Relaxed structures: Zr3GeSi

One point defect at a time was put into Zr3GeSi: Zr vacancy (next to 2 Ge and 2 Si); Zr vacancy (next to 4 Ge and 2 Si); Zr vacancy (next to 2 Ge and 4 Si). The perfect cell has 30 atoms. Its lattice was held, and the atoms relaxed.

Zr3GeSi (C2/m), relaxed in r2SCAN:
{"group": "C2/m", "cell": {"a": 10.107, "b": 10.138, "c": 3.73, "beta": 90.0}, "sites": [["Ge", "4g", 0, 0.1272, 0], ["Si", "4i", 0.123, 0.5, 0.0004], ["Zr", "4e", 0.25, 0.25, 0], ["Zr", "4h", 0, 0.3301, 0.5], ["Zr", "4i", 0.1759, 0, 0.5001]]}

Zr3GeSi (C2/m), relaxed in PBEsol:
{"group": "C2/m", "cell": {"a": 10.041, "b": 10.071, "c": 3.669, "beta": 90.0}, "sites": [["Ge", "4g", 0, 0.1273, 0], ["Si", "4i", 0.1233, 0.5, 0.0002], ["Zr", "4e", 0.25, 0.25, 0], ["Zr", "4h", 0, 0.3295, 0.5], ["Zr", "4i", 0.1762, 0, 0.5001]]}

A neutral Zr vacancy (next to 2 Ge and 2 Si) in Zr3GeSi (C2/m), 30-atom cell, relaxed in r2SCAN:
{"group": "P-1", "cell": {"a": 8.071, "b": 8.071, "c": 10.338, "alpha": 106.29, "beta": 109.59, "gamma": 102.19}, "sites": [["Ge", "2i", 0.1246, 0.962, 0.8323], ["Ge", "2i", 0.1251, 0.2904, 0.1657], ["Ge", "2i", 0.1278, 0.6271, 0.5009], ["Si", "2i", 0.3749, 0.373, 0.7516], ["Si", "2i", 0.3778, 0.042, 0.419], ["Si", "2i", 0.3867, 0.7106, 0.0852], ["Zr", "1d", 0.5, 0, 0], ["Zr", "2i", 0.0018, 0.8444, 0.3454], ["Zr", "2i", 0.1752, 0.6068, 0.7861], ["Zr", "2i", 0.1761, 0.9368, 0.1163], ["Zr", "2i", 0.1778, 0.2767, 0.4513], ["Zr", "2i", 0.3258, 0.3316, 0.0004], ["Zr", "2i", 0.3267, 0.6619, 0.3291], ["Zr", "2i", 0.331, 0.9965, 0.6674], ["Zr", "2i", 0.4985, 0.3325, 0.3312]]}

A neutral Zr vacancy (next to 2 Ge and 2 Si) in Zr3GeSi (C2/m), 30-atom cell, relaxed in PBEsol:
{"group": "P-1", "cell": {"a": 8.001, "b": 8.001, "c": 10.218, "alpha": 106.81, "beta": 109.34, "gamma": 102.0}, "sites": [["Ge", "2i", 0.1249, 0.292, 0.1651], ["Ge", "2i", 0.125, 0.9617, 0.8325], ["Ge", "2i", 0.1279, 0.6272, 0.501], ["Si", "2i", 0.3752, 0.3732, 0.7513], ["Si", "2i", 0.3774, 0.0423, 0.4188], ["Si", "2i", 0.3845, 0.7102, 0.0847], ["Zr", "1d", 0.5, 0, 0], ["Zr", "2i", 0.0016, 0.8427, 0.3434], ["Zr", "2i", 0.1759, 0.607, 0.7856], ["Zr", "2i", 0.1766, 0.9384, 0.117], ["Zr", "2i", 0.1778, 0.2763, 0.4513], ["Zr", "2i", 0.3263, 0.3305, 0.0002], ["Zr", "2i", 0.3269, 0.6623, 0.3302], ["Zr", "2i", 0.33, 0.9957, 0.6672], ["Zr", "2i", 0.4984, 0.3329, 0.3317]]}

A neutral Zr vacancy (next to 4 Ge and 2 Si) in Zr3GeSi (C2/m), 30-atom cell, relaxed in r2SCAN:
29
Lattice="5.0534 -5.0688 3.7297 5.0534 5.0688 3.7297 -5.0534 -5.0688 7.4593" pbc="T T T"
Zr -2.52 -2.534 3.726
Zr 2.522 -2.512 3.702
Ge 0.006 -1.286 3.746
Si 3.786 0 3.671
Zr 2.522 2.512 3.702
Zr 3.303 -5.069 5.598
Zr 0.002 -3.348 5.597
Zr 5.022 -1.729 5.591
Zr 1.783 0 5.599
Zr 5.022 1.729 5.591
Si 1.244 -5.069 7.438
Si -1.254 -5.069 7.507
Ge 5.06 -3.782 7.476
Zr -2.533 -2.557 7.488
Zr 2.533 -2.535 7.456
Ge 0 -1.293 7.458
Si 3.809 0 7.467
Si 6.305 0 7.466
Zr 0.043 -6.797 9.328
Zr 3.26 -5.069 9.322
Zr 0.043 -3.341 9.328
Zr 5.055 -1.721 9.327
Zr 1.792 0 9.318
Ge -0.008 -8.851 11.173
Si 1.23 -5.069 11.208
Ge 5.053 -3.776 11.188
Zr 2.52 -2.512 11.218
Ge -0.008 -1.286 11.173
Zr 3.271 -5.069 13.052

A neutral Zr vacancy (next to 4 Ge and 2 Si) in Zr3GeSi (C2/m), 30-atom cell, relaxed in PBEsol:
29
Lattice="5.0204 -5.0356 3.6686 5.0204 5.0356 3.6686 -5.0204 -5.0356 7.3373" pbc="T T T"
Zr 2.51 -2.505 3.637
Si 3.744 0 3.58
Zr 2.51 2.505 3.637
Ge 0.017 -1.275 3.669
Zr 3.253 -5.036 5.508
Zr -0.005 -3.321 5.505
Zr 4.985 -1.716 5.495
Zr 1.776 0 5.503
Zr 4.985 1.716 5.495
Si 1.229 -5.036 7.323
Ge 5.037 -3.761 7.338
Zr 2.515 -2.52 7.33
Ge 0.002 -1.281 7.334
Si 3.782 0 7.343
Si 6.26 0 7.338
Zr 2.515 2.52 7.33
Si -1.264 -5.036 7.414
Zr -2.513 -2.531 7.375
Zr 0.049 -6.769 9.179
Zr 3.241 -5.036 9.164
Zr 0.049 -3.302 9.179
Zr 5.015 -1.715 9.174
Zr 1.785 0 9.169
Ge 0.005 -8.8 11.008
Si 1.226 -5.036 11.023
Ge 5.022 -3.754 11.002
Zr 2.508 -2.504 11.044
Ge 0.005 -1.272 11.008
Zr 3.256 -5.036 12.844

A neutral Zr vacancy (next to 2 Ge and 4 Si) in Zr3GeSi (C2/m), 30-atom cell, relaxed in r2SCAN:
{"group": "C2", "cell": {"a": 12.561, "b": 10.138, "c": 10.773, "beta": 123.32}, "sites": [["Ge", "2a", 0, 0.2062, 0], ["Ge", "2a", 0, 0.4606, 0], ["Ge", "4c", 0.1585, 0.965, 0.6588], ["Ge", "4c", 0.1678, 0.7065, 0.6671], ["Si", "4c", 0.0412, 0.8329, 0.9182], ["Si", "4c", 0.127, 0.3336, 0.7502], ["Si", "4c", 0.2091, 0.3344, 0.5857], ["Zr", "2b", 0, 0.5012, 0.5], ["Zr", "4c", 0.0594, 0.8283, 0.3825], ["Zr", "4c", 0.0815, 0.0839, 0.8299], ["Zr", "4c", 0.084, 0.5828, 0.8335], ["Zr", "4c", 0.1086, 0.3356, 0.2845], ["Zr", "4c", 0.1663, 0.003, 0.1679], ["Zr", "4c", 0.1669, 0.6621, 0.1665], ["Zr", "4c", 0.226, 0.3336, 0.0497], ["Zr", "4c", 0.2463, 0.0831, 0.4991]]}

A neutral Zr vacancy (next to 2 Ge and 4 Si) in Zr3GeSi (C2/m), 30-atom cell, relaxed in PBEsol:
{"group": "C2", "cell": {"a": 12.436, "b": 10.071, "c": 10.69, "beta": 123.77}, "sites": [["Ge", "2a", 0, 0.2059, 0], ["Ge", "2a", 0, 0.4603, 0], ["Ge", "4c", 0.155, 0.9671, 0.6556], ["Ge", "4c", 0.168, 0.7075, 0.6678], ["Si", "4c", 0.0411, 0.8327, 0.9182], ["Si", "4c", 0.1252, 0.3324, 0.7485], ["Si", "4c", 0.2073, 0.3331, 0.5844], ["Zr", "2b", 0, 0.5041, 0.5], ["Zr", "4c", 0.0603, 0.828, 0.382], ["Zr", "4c", 0.0805, 0.0835, 0.8299], ["Zr", "4c", 0.0837, 0.5827, 0.8333], ["Zr", "4c", 0.1091, 0.3359, 0.2842], ["Zr", "4c", 0.1671, 0.0028, 0.1679], ["Zr", "4c", 0.1674, 0.6613, 0.1666], ["Zr", "4c", 0.226, 0.3339, 0.049], ["Zr", "4c", 0.2466, 0.0826, 0.4983]]}
